Relaxed crystal structures

KBrF4 (I4/mcm), relaxed in PBE:
{"group": "I4/mcm", "cell": {"a": 6.359, "c": 11.302}, "sites": [["K", "4a", 0, 0, 0.25], ["Br", "4d", 0, 0.5, 0], ["F", "16l", 0.1523, 0.6523, 0.1212]]}

KIF4 (Pm-3m), relaxed in PBE:
{"group": "Pm-3m", "cell": {"a": 7.873}, "sites": [["K", "3c", 0, 0.5, 0.5], ["I", "3d", 0.5, 0, 0], ["F", "12j", 0.5, 0.1845, 0.1845]]}

KClF2 (R-3m), relaxed in PBE:
{"group": "R-3m", "cell": {"a": 4.398, "c": 17.483}, "sites": [["K", "3b", 0, 0, 0.5], ["Cl", "3a", 0, 0, 0], ["F", "6c", 0, 0, 0.1083]]}

K3I3F10 (Cmmm), relaxed in PBE:
{"group": "Cmmm", "cell": {"a": 12.421, "b": 9.759, "c": 7.737}, "sites": [["K", "2b", 0.5, 0, 0], ["K", "4f", 0.25, 0.25, 0.5], ["I", "4e", 0.25, 0.25, 0], ["I", "2d", 0, 0, 0.5], ["F", "4h", 0.1715, 0, 0.5], ["F", "16r", 0.3505, 0.172, 0.1871]]}

KIF2 (R-3m), relaxed in PBE:
{"group": "R-3m", "cell": {"a": 4.475, "c": 19.093}, "sites": [["K", "3b", 0, 0, 0.5], ["I", "3a", 0, 0, 0], ["F", "6c", 0, 0, 0.1121]]}

K3Br3F10 (Cmmm), relaxed in PBE:
{"group": "Cmmm", "cell": {"a": 11.842, "b": 9.779, "c": 7.59}, "sites": [["K", "2b", 0.5, 0, 0], ["K", "4f", 0.25, 0.25, 0.5], ["Br", "4e", 0.25, 0.25, 0], ["Br", "2d", 0, 0, 0.5], ["F", "4h", 0.1688, 0, 0.5], ["F", "16r", 0.3474, 0.1737, 0.1796]]}

K3I2BrF10 (Cmmm), relaxed in PBE:
{"group": "Cmmm", "cell": {"a": 12.206, "b": 9.715, "c": 7.735}, "sites": [["K", "2b", 0.5, 0, 0], ["K", "4f", 0.25, 0.25, 0.5], ["I", "4e", 0.25, 0.25, 0], ["Br", "2d", 0, 0, 0.5], ["F", "4h", 0.1642, 0, 0.5], ["F", "16r", 0.3517, 0.1712, 0.1876]]}

KBrF2 (R-3m), relaxed in PBE:
{"group": "R-3m", "cell": {"a": 4.385, "c": 18.369}, "sites": [["K", "3b", 0, 0, 0.5], ["Br", "3a", 0, 0, 0], ["F", "6c", 0, 0, 0.1091]]}

KIF3 (P42/mmc), relaxed in PBE:
{"group": "P4_2/mmc", "cell": {"a": 7.517, "c": 11.333}, "sites": [["K", "4i", 0, 0.5, 0.1824], ["I", "2e", 0, 0, 0.25], ["I", "2b", 0.5, 0.5, 0], ["F", "8n", 0.1932, 0.1932, 0.25], ["F", "4m", 0.2154, 0.5, 0]]}
